Relaxed structures: InAs/In0.3125Al0.6875As0.1875Sb0.8125 on In0.875Al0.125As(001)

Each layer is strained to the substrate's lattice, and an alloy is one quasirandom cell.

Bulk In0.3125Al0.6875As0.1875Sb0.8125, strained in its (001) plane (11 Al, 3 As, 5 In and 13 Sb atoms), relaxed in r2SCAN+rVV10:
32
Lattice="8.5334 0 0 0 8.5334 0 0 0 12.6552" pbc="T T T"
In 4.276 8.402 0.663
In 4.337 4.372 0.788
In 0.003 8.51 0.754
Al 8.431 4.321 0.884
Sb 2.062 4.286 2.426
As 6.464 4.383 2.358
Sb 6.379 8.424 2.438
Sb 2.164 8.528 2.506
In 6.404 2.242 3.911
Al 6.415 6.275 3.918
Al 2.138 2.175 4.034
Al 2.127 6.37 4.049
Sb 4.324 6.345 5.54
Sb 4.231 2.178 5.642
Sb 8.481 6.356 5.555
Sb 0.043 2.167 5.664
Al 4.296 8.5 7.097
Al 8.508 8.484 7.121
Al 4.382 4.293 7.215
Al 8.416 4.311 7.232
Sb 2.143 4.382 8.617
Sb 2.14 8.41 8.65
As 6.386 4.301 8.698
Sb 6.397 8.52 8.719
Al 6.411 2.26 10.127
In 2.094 2.158 10.237
Al 6.323 6.296 10.224
Al 2.232 6.359 10.329
As 4.299 6.342 11.673
Sb 4.374 2.161 11.776
Sb 8.522 6.283 11.763
Sb 8.397 2.271 11.873

A superlattice of the two layers (15 Al, 28 As, 33 In and 20 Sb atoms), relaxed in r2SCAN:
96
Lattice="8.5334 0 0 0 8.5334 0 0 0 37.415" pbc="T T T"
In 0.025 4.269 0.828
In 4.247 4.286 0.847
In 4.28 8.507 0.764
In 8.524 8.52 0.792
As 6.407 4.263 2.336
As 2.142 8.514 2.31
As 6.395 8.53 2.325
As 2.131 4.276 2.382
In 2.136 2.11 3.861
In 6.4 2.128 3.865
In 2.132 6.414 3.891
In 6.403 6.399 3.865
As 0.001 2.126 5.394
As 4.267 2.128 5.394
As 4.275 6.401 5.401
As 8.527 6.402 5.408
In 4.269 -0.001 6.928
In 8.53 0.001 6.934
In -0.001 4.261 6.93
In 4.267 4.263 6.926
As 2.136 -0.001 8.454
As 6.397 0 8.457
As 2.136 4.267 8.46
As 6.396 4.265 8.463
In 2.138 2.129 9.986
In 6.392 2.127 9.988
In 2.136 6.404 9.988
In 6.394 6.406 9.99
As 4.265 2.117 11.527
As 8.532 2.125 11.501
As 4.263 6.419 11.53
As 8.532 6.411 11.51
In 0.005 0.006 13.049
In 4.272 4.266 13.028
In 8.522 4.264 13.013
In 4.255 0.004 13.096
As 2.124 4.259 14.525
As 2.106 0.013 14.627
As 6.42 0.006 14.599
As 6.403 4.267 14.554
In 2.104 2.186 16.124
In 6.421 2.153 16.11
In 2.102 6.355 16.085
In 6.422 6.387 16.103
As 4.268 2.162 17.605
As 4.252 6.379 17.577
As 8.521 2.264 17.701
As 0.005 6.291 17.674
In 0.042 0.002 19.073
Al 8.461 4.289 19.13
In 4.218 8.526 19.067
In 4.321 4.284 19.157
As 6.504 4.343 20.634
Sb 6.397 8.458 20.733
Sb 2.034 4.265 20.757
Sb 2.131 0.013 20.901
In 6.44 2.247 22.236
Al 6.423 6.267 22.166
Al 2.112 2.192 22.393
Al 2.125 6.351 22.366
Sb 4.343 6.34 23.814
Sb 8.466 6.35 23.842
Sb 4.243 2.181 23.937
Sb 0.039 2.169 24.019
Al 4.303 8.495 25.373
Al 8.504 8.465 25.421
Al 4.39 4.298 25.497
Al 8.411 4.325 25.538
Sb 2.151 4.389 26.896
Sb 2.148 8.405 26.925
As 6.382 4.306 26.982
Sb 6.392 8.516 27.003
Al 6.409 2.263 28.395
In 2.094 2.157 28.507
Al 6.32 6.293 28.495
Al 2.239 6.362 28.603
As 4.305 6.336 29.934
Sb 4.379 2.164 30.04
Sb 8.519 6.28 30.017
Sb 8.391 2.275 30.135
In 4.302 8.395 31.562
In 4.338 4.376 31.704
In 8.513 8.506 31.654
Al 8.427 4.327 31.794
Sb 2.06 4.293 33.325
As 6.465 4.399 33.273
Sb 6.378 8.411 33.369
Sb 2.168 8.521 33.351
In 6.396 2.252 34.807
Al 2.15 2.148 34.876
Al 6.421 6.266 34.867
Al 2.125 6.397 34.92
Sb 4.289 6.353 36.421
Sb 0.074 2.145 36.477
Sb 4.204 2.171 36.495
Sb 8.522 6.375 36.45
